Relaxed structures: amorphous C65B35 at 2.890 g/cm³

A learned potential made each cell by melting and quenching, and DFT then relaxed it at 0 K.

A cell of the glass, at a fixed density (B34C63), relaxed in r2SCAN+rVV10:
97
Lattice="8.6444 0 0 0 8.6444 0 0 0 8.6444" pbc="T T T"
B 1.241 3.682 0.023
B 2.059 7.689 0.032
B 2.837 2.448 0.123
C 2.09 6.098 0.183
C 0.231 1.317 0.337
B 4.645 4.843 0.374
C 5.923 7.437 0.423
C 3.501 8.318 0.416
B 7.887 0.169 0.539
C 7.881 5.843 0.628
C 3.322 5.542 0.787
C 7.218 4.474 0.975
C 4.597 7.545 1.029
B 5.451 2.111 1.089
C 3.839 2.103 1.257
B 0.78 5.884 1.309
C 6.944 6.819 1.403
B 1.674 2.945 1.501
C 5.782 4.715 1.494
B 3.341 0.656 1.588
C 0.678 1.725 1.711
C 0.994 4.398 1.924
C 7.641 8.075 1.894
B 8.203 3.837 2.003
C 6.679 1.864 2.334
C 5.968 6.037 2.292
C 4.65 6.761 2.312
B 3.393 5.721 2.381
B 6.551 0.359 2.529
C 8.092 2.408 2.47
B 3.304 2.803 2.546
C 1.112 6.855 2.511
B 1.17 0.698 2.803
C 0.193 7.928 2.825
C 1.962 3.762 2.91
C 2.719 0.462 3.009
B 5.347 4.058 2.956
C 3.569 4.278 3.104
C 5.737 2.533 3.232
C 2.324 6.638 3.17
C 5.399 0.121 3.485
C 3.341 1.679 3.642
C 4.56 7.522 3.63
C 6.002 5.457 3.735
C 4.832 1.463 3.799
C 3.073 7.876 3.81
B 0.096 2.053 3.906
C 8.064 7.495 4.168
B 0.401 0.292 4.365
B 1.521 3.096 4.364
C 3.861 4.25 4.519
C 7.265 5.162 4.493
B 6.883 8.528 4.464
C 5.041 6.368 4.59
C 8.285 6.167 4.665
B 2.347 6.348 4.844
C 7.705 1.267 4.856
C 2.768 2.245 4.883
B 6.603 2.578 4.862
C 7.458 3.875 4.991
C 3.844 5.562 5.083
C 5.137 2.077 5.26
C 3.971 3.043 5.397
C 2.633 7.914 5.362
B 0.206 3.352 5.454
C 0.847 5.847 5.459
C 1.406 0.144 5.622
B 1.598 4.496 5.623
C 6.076 8.236 5.748
C 5.623 6.856 5.942
B 2.193 1.46 6.044
B 5.095 0.762 6.241
C 7.995 1.206 6.359
C 3.628 8.1 6.451
C 3.889 5.501 6.553
C 0.397 0.014 6.774
C 8.623 2.443 6.763
C 2.681 4.583 6.84
B 6.764 0.353 6.878
B 6.449 5.868 6.921
C 4.348 6.901 6.884
B 3.602 3.246 6.992
B 0.492 5.71 6.994
C 5.199 4.963 7.315
C 2.814 1.835 7.413
B 3.714 0.514 7.595
B 8.085 7.708 7.585
C 7.826 6.164 7.711
C 4.903 3.632 7.821
B 5.597 1.158 7.874
C 1.627 4.996 7.857
C 0.12 2.642 8.171
C 0.777 0.013 8.25
C 5.899 2.645 8.303
B 4.926 6.472 8.264
C 6.585 8.588 8.385
B 7.278 3.269 8.615

A cell of the glass, at a fixed density (B34C64), relaxed in r2SCAN+rVV10:
98
Lattice="8.6751 0 0 0 8.6751 0 0 0 8.6751" pbc="T T T"
B 2.608 3.728 0.024
C 2.409 0.879 0.239
C 3.299 6.336 0.173
C 8.532 8.203 0.176
B 3.952 0.838 0.438
C 5.64 3.013 0.448
C 1.825 6.619 0.391
B 1.44 8.271 0.351
B 6.321 5.913 0.759
C 6.07 7.512 0.832
B 4.46 3.92 0.908
C 0.121 3.834 1.046
C 8.022 2.432 1.178
C 1.589 3.765 1.222
B 7.548 7.726 1.294
C 6.532 2.659 1.642
B 3.967 6.491 1.635
C 4.107 8.622 1.628
C 5.026 5.226 1.661
B 2.651 0.433 1.816
C 1.545 6.379 1.824
B 8.07 4.864 1.898
C 5.058 7.708 1.981
C 2.221 3.035 2.215
C 3.683 3.11 2.211
C 6.512 5.319 2.209
B 0.052 1.66 2.362
C 0.317 5.937 2.544
C 2.687 6.698 2.586
C 5.834 1.836 2.657
C 1.529 1.944 2.743
C 4.42 2.005 2.848
B 6.751 3.828 2.793
B 4.206 4.484 2.778
C 7.984 7.087 2.758
C 7.943 0.693 3.311
C 6.771 6.366 3.281
C 2.243 0.873 3.354
B 5.394 7.036 3.379
C 6.558 0.946 3.532
C 3.692 1.088 3.724
C 0.924 5.138 3.72
C 8.512 8.063 3.789
B 1.429 8.27 3.871
C 7.715 3.464 3.996
B 2.334 5.621 3.97
C 2.471 7.162 3.99
C 3.76 5.041 4.133
C 6.345 4.072 4.328
B 7.812 1.96 4.383
C 0.354 4.08 4.369
C 4.357 0.232 4.587
B 6.668 5.571 4.632
C 4.66 6.21 4.6
B 5.872 0.242 4.734
B 3.79 3.774 5.024
B 3.659 7.537 4.995
C 5.34 3.349 5.102
C 8.084 7.496 5.307
C 0.284 1.722 5.483
B 1.073 3.133 5.451
C 7.734 5.995 5.716
C 1.077 0.596 5.846
B 5.589 2.088 5.832
C 2.611 3.205 5.867
B 0.277 4.993 5.945
C 6.746 8.162 5.871
C 0.665 7.944 5.961
B 4.96 6.18 6.117
B 7.368 1.847 6.151
B 2.57 0.645 6.333
C 1.779 7.09 6.386
B 4.991 3.651 6.579
C 1.585 5.678 6.629
C 3.003 7.822 6.606
B 2.767 4.609 6.746
C 3.083 2.038 6.77
C 5.998 7.137 6.794
C 7.122 0.522 6.885
C 0.06 3.791 7.019
C 4.368 4.976 7.008
C 4.577 2.155 7.066
C 7.183 6.288 7.12
C 7.506 2.941 7.222
B 0.782 2.631 7.744
B 5.83 0.63 7.866
B 3.902 7.392 7.85
C 0.933 5.974 8.049
B 8.364 6.88 7.953
C 5.401 7.836 8.046
C 7.927 0.581 8.054
C 2.229 2.206 8.081
B 6.51 3.787 8.066
C 6.975 5.25 8.198
C 3.587 4.913 8.297
C 8.148 1.96 8.402
B 8.595 4.71 8.358
C 5.03 1.769 8.47

A cell of the glass, at a fixed density (B36C66), relaxed in r2SCAN+rVV10:
102
Lattice="8.7897 0 0 0 8.7897 0 0 0 8.7897" pbc="T T T"
B 8.466 7.877 0.061
C 5.161 1.141 0.253
B 3.678 1.655 0.41
B 0.563 6.126 0.403
B 3.732 7.542 0.411
B 7.05 7.246 0.723
C 6.055 2.291 0.79
B 3.155 4.127 0.889
C 8.262 5.073 0.852
C 8.351 1.311 0.976
C 4.843 8.629 1.078
C 0.274 8.768 1.206
C 1.799 0.172 1.295
B 4.859 3.886 1.285
B 0.404 3.547 1.408
C 3.591 2.761 1.48
C 2.522 7.555 1.534
C 5.783 7.587 1.455
C 1.634 6.349 1.575
C 7.074 1.767 1.703
C 2.433 5.101 1.938
C 8.409 2.39 2.066
C 8.618 7.913 2.397
C 1.343 4.185 2.463
C 5.116 4.841 2.54
B 8.532 4.888 2.481
B 5.37 6.467 2.511
B 4.337 8.717 2.521
C 0.478 6.507 2.608
B 7.063 8.037 2.572
B 2.162 0.931 2.658
C 2.98 2.309 2.78
C 6.703 0.838 2.854
C 3.131 7.81 2.914
C 3.557 5.263 3.06
C 5.228 0.769 3.345
B 4.482 2.139 3.285
C 4.007 6.672 3.396
C 8.754 1.986 3.457
C 1.994 3.338 3.505
C 5.979 4.175 3.556
C 6.583 7.014 3.668
C 7.392 4.477 3.758
C 2.118 8.633 3.798
C 7.711 1.11 3.91
B 7.703 6.015 3.931
B 0.152 8.248 3.907
C 0.44 6.552 4.143
C 1.102 2.377 4.176
C 5.449 3.002 4.239
B 2.985 4.47 4.281
B 5.243 6.561 4.408
B 1.339 7.574 4.818
C 5.312 0.548 4.858
B 6.318 8.079 4.935
C 7.813 0.158 4.989
B 4.102 3.159 5.033
B 2.775 0.027 5.168
C 7.748 4.202 5.249
B 5.979 1.869 5.298
B 0.173 5.427 5.385
C 5.378 5.327 5.533
B 1.741 2.055 5.645
C 4.051 0.603 5.739
C 4.027 4.605 5.69
C 1.489 4.705 5.721
C 2.739 5.355 5.699
C 3.403 2.068 5.842
C 5.541 6.819 5.973
B 8.486 3.07 6.095
C 1.754 8.191 6.121
C 8.428 0.515 6.31
C 6.488 4.486 6.277
C 1.123 0.777 6.413
C 1.173 3.452 6.382
B 3.002 6.637 6.491
B 8.479 6.191 6.791
B 6.873 6.897 6.836
C 4.41 7.159 6.825
C 6.335 1.863 6.851
B 4.095 3.34 6.879
C 7.861 1.849 6.956
B 8.229 7.937 7.117
C 4.312 8.669 7.092
C 5.723 3.295 7.172
C 7.19 5.361 7.357
C 2.047 7.461 7.366
C 5.669 0.568 7.715
C 1.636 3.609 7.765
B 1.301 1.249 7.89
C 0.657 6.967 7.868
B 6.805 8.133 8.028
C 2.974 3.863 8.07
C 3.082 8.427 8.074
C 4.557 6.355 8.256
C 8.701 1.943 8.378
B 6.133 6.321 8.367
B 4.209 4.889 8.623
C 0.658 3.186 8.714
B 6.104 3.593 8.733
C 2.446 0.798 8.786
C 7.092 4.87 8.786

A cell of the glass, at a fixed density (B34C64), relaxed in r2SCAN+rVV10:
98
Lattice="8.6751 0 0 0 8.6751 0 0 0 8.6751" pbc="T T T"
C 6.947 4.445 0.045
C 0.515 3.354 0.267
B 7.912 6.736 0.324
C 0.733 7.1 0.579
B 3.73 8.498 0.742
C 5.639 4.645 0.781
C 4.236 6.9 0.939
B 5.629 1.974 1.006
C 7.935 3.834 0.974
C 1.797 6.084 0.961
C 6.876 7.659 1.028
C 0.449 1.179 1.405
C 2.701 2.114 1.437
C 2.993 3.673 1.377
B 5.396 7.965 1.371
C 4.946 0.695 1.638
B 7.075 2.715 1.648
B 1.413 3.428 1.61
B 5.49 6.071 1.558
B 0.924 8.292 1.63
C 5.523 3.373 1.744
C 2.956 6.81 1.786
C 2.483 8.261 1.874
C 7.727 1.343 2.02
B 3.54 0.958 2.126
B 1.256 5.209 2.122
C 8.491 4.645 2.16
B 7.651 8.486 2.163
C 1.399 2.019 2.303
B 4.098 3.566 2.405
B 8.098 6.12 2.779
C 0 7.612 2.974
C 5.578 6.162 3.11
C 7.619 2.338 3.177
B 6.317 3.223 3.22
C 2.72 0.205 3.268
C 3.037 6.34 3.282
B 8.376 3.687 3.394
C 1.848 5.502 3.48
C 1.806 1.341 3.586
C 6.877 5.849 3.671
C 4.291 5.56 3.781
B 5.542 7.746 3.816
C 4.186 3.944 3.906
C 3.005 7.696 4.183
B 6.9 1.734 4.417
C 5.537 3.584 4.402
C 6.399 0.234 4.508
B 0.441 7.612 4.496
C 1.479 4.812 4.607
C 0.247 4.062 4.758
C 4.369 7.536 4.841
C 1.543 1.639 4.902
C 7.103 5.849 5.129
B 3.376 3.471 5.178
C 4.447 6.045 5.189
C 1.887 7.844 5.231
C 7.889 7.166 5.545
C 7.24 8.481 5.543
B 0.621 2.714 5.58
C 7.662 2.196 5.743
C 2.303 4.428 5.709
C 2.155 0.624 5.801
C 5.792 4.002 5.764
C 7.998 4.677 5.801
C 5.773 5.551 5.801
B 4.928 8.388 5.94
B 3.257 5.568 6.094
B 3.657 1.048 6.295
C 7.123 3.506 6.288
C 3.783 2.621 6.494
C 7.563 0.92 6.559
B 1.922 7.231 6.743
C 1.586 3.58 6.762
B 0.084 6.788 6.753
B 4.937 3.558 7.029
C 8.573 5.291 7.06
B 6.029 6.126 7.203
B 1.959 0.328 7.371
B 4.843 0.392 7.399
C 2.842 6.197 7.392
C 5.34 7.502 7.363
B 0.088 0.764 7.6
C 6.408 0.941 7.594
C 2.723 2.982 7.551
C 6.712 3.354 7.734
C 0.925 4.417 7.804
B 0.756 7.873 7.841
C 7.359 5.693 7.981
C 3.355 0.528 8.087
B 4.269 6.351 8.083
C 6.227 2.16 8.254
C 4.606 4.647 8.283
B 6.321 8.247 8.311
C 2.146 5.272 8.379
B 2.428 1.796 8.542
C 3.188 4.162 8.634
C 0.619 1.796 8.666

A cell of the glass, at a fixed density (B36C66), relaxed in r2SCAN+rVV10:
102
Lattice="8.7897 0 0 0 8.7897 0 0 0 8.7897" pbc="T T T"
C 6.004 3.234 0.143
C 8.485 4.356 0.149
B 6.429 6.245 0.092
B 3.288 1.675 0.208
C 5.025 5.631 0.219
C 4.726 1.102 0.351
C 0.952 2.186 0.404
C 3.497 7.49 0.701
C 0.604 3.465 0.809
B 7.607 1.051 0.968
C 8.406 7.452 0.964
C 2.019 1.46 1.169
C 0.901 6.538 1.24
C 7.205 6.661 1.317
B 2.03 7.61 1.324
B 4.032 4.175 1.36
B 7.863 5.103 1.409
C 8.626 0.031 1.645
C 6.394 3.084 1.558
C 1.405 0.159 1.657
B 5.185 1.024 1.802
C 4.619 5.544 1.754
C 1.132 4.07 1.935
C 6.635 1.726 2
C 0.508 5.409 2.146
B 3.794 6.841 2.082
C 6.836 4.212 2.347
C 2.598 2.161 2.48
B 3.957 3.089 2.571
C 6.642 6.585 2.613
C 5.766 5.363 2.745
C 1.862 3.33 2.872
B 8.049 0.08 3.19
C 4.548 0.743 3.212
B 2.065 8.556 3.251
C 7.099 1.404 3.393
C 3.048 1.082 3.47
C 3.23 7.322 3.536
C 0.437 5.821 3.591
C 7.009 7.443 3.648
C 7.459 3.774 3.662
B 4.603 8.104 3.803
C 7.975 2.437 3.873
C 4.636 3.267 3.938
B 8.638 7.283 3.875
B 5.597 1.66 4.137
C 2.095 3.862 4.148
B 5.102 4.855 4.095
B 1.818 5.376 4.096
C 0.646 8.616 4.095
C 8.392 4.761 4.35
C 2.977 6.282 4.621
C 5.859 7.578 4.625
B 6.14 3.561 4.718
C 0.123 2.327 4.892
B 3.29 3.194 4.918
C 2.773 1.414 5
B 0.703 3.758 5.147
C 4.098 5.494 5.171
B 1.154 1.191 5.267
C 7.628 5.465 5.299
B 5.394 6.284 5.481
B 0.138 8.283 5.55
C 6.326 5.009 5.563
C 6.158 2.335 5.711
B 5.199 0.966 5.822
C 3.7 0.727 5.893
B 2.017 6.296 5.854
C 6.184 8.498 5.884
C 7.605 0.176 6.038
B 7.629 1.793 5.983
C 3.598 4.309 6.092
C 0.771 7.057 6.28
B 8.239 6.203 6.455
C 1.161 4.049 6.641
C 2.369 5 6.687
C 5.26 2.301 6.904
C 5.853 7.407 6.868
C 1.195 1.02 6.952
B 7.094 4.986 6.961
C 3.404 8.523 6.982
B 1.729 2.729 7.237
C 4.288 3.48 7.218
B 4.378 7.299 7.239
B 8.764 4.654 7.446
B 1.923 8.547 7.388
C 7.925 2.254 7.482
C 7.056 6.676 7.518
B 7.624 0.026 7.575
C 0.939 7.363 7.759
C 0.473 1.817 7.873
C 3.065 2.749 7.949
B 7.386 3.655 8.019
C 2.663 5.4 8.178
C 7.082 1.231 8.324
C 5.731 1.877 8.282
C 8.354 7.676 8.26
C 3.844 6.38 8.405
C 4.913 4.176 8.56
B 1.414 6.187 8.634
B 3.976 8.662 8.616
B 3.112 4.054 8.751

A cell of the glass, at a fixed density (B34C64), relaxed in r2SCAN+rVV10:
98
Lattice="8.6751 0 0 0 8.6751 0 0 0 8.6751" pbc="T T T"
B 5.824 4.975 0.04
C 1.85 5.932 0.095
C 3.534 0.261 0.331
B 7.702 4.778 0.341
C 7.95 6.304 0.348
B 3.348 5.598 0.429
C 6.446 6.486 0.432
C 7.547 1.989 0.566
B 1.699 2.117 0.561
B 2.953 3.608 0.558
C 4.672 8.034 0.571
B 8.515 0.759 0.694
B 1.64 4.693 0.906
C 1.539 7.092 0.936
B 5.065 1.981 0.994
C 5.851 4.007 1.294
B 7.936 3.417 1.375
C 0.13 6.938 1.434
C 3.768 1.278 1.567
C 2.797 2.426 1.616
B 6.469 2.571 1.692
C 8.279 8.28 1.692
C 3.617 6.505 1.827
C 6.178 6.817 1.877
C 4.793 7.398 1.899
C 2.414 7.217 2.038
C 6.972 8.046 2.212
C 5.181 4.457 2.531
C 1.191 4.771 2.49
B 3.748 5.113 2.451
C 0.27 3.538 2.609
B 6.208 5.661 2.947
C 0.284 6.091 2.884
B 4.925 8.562 2.93
B 0.448 0.046 2.982
C 6.35 0.187 3.058
C 3.887 0.952 3.077
B 2.892 3.053 3.121
C 1.938 7.982 3.114
C 6.566 2.7 3.281
C 2.521 4.553 3.308
C 5.263 3.329 3.583
C 7.728 5.446 3.637
C 0.497 2.635 3.725
B 7.687 3.754 3.715
C 8.661 1.238 3.835
C 4.095 2.278 3.821
C 0.805 7.252 3.775
B 2.909 0.124 3.897
B 6.856 1.324 3.928
B 6.523 6.392 4.419
C 2.5 5.059 4.719
C 5.4 4.01 4.93
B 5.086 5.542 4.906
B 8.258 4.864 5.07
C 5.804 1.024 5.155
B 0.718 3.168 5.202
C 3.559 5.846 5.248
B 8.331 0.941 5.26
C 4.551 1.873 5.277
C 0.688 7.401 5.309
C 6.82 7.563 5.27
C 1.251 4.655 5.43
C 2.957 8.654 5.412
B 6.913 3.697 5.622
C 8.111 8.114 5.714
C 5.796 8.484 5.726
C 5.039 3.113 5.938
C 3.556 1.146 6.105
B 0.681 5.934 6.094
B 6.234 6.159 6.101
C 1.647 8.411 6.13
C 0.165 2.031 6.24
B 3.407 7.289 6.245
C 7.356 5.101 6.401
B 4.526 6.018 6.613
C 2.528 1.897 6.831
B 5.2 7.556 6.818
C 1.235 1.135 6.933
B 7.476 2.567 6.888
C 7.913 7.925 7.173
C 2.169 7.569 7.265
C 4.794 3.066 7.359
B 2.38 3.319 7.353
C 1.245 6.443 7.53
C 7.38 4.258 7.594
B 6.719 0.039 7.731
B 3.858 1.157 7.671
C 3.724 3.898 7.802
C 8.53 6.893 7.813
C 6.692 1.596 7.895
C 4.407 5.222 7.963
C 5.248 2.002 8.127
B 8.454 3.372 8.352
C 5.717 7.667 8.387
C 1.164 0.808 8.511
C 1.326 3.471 8.534
C 2.125 8.31 8.66
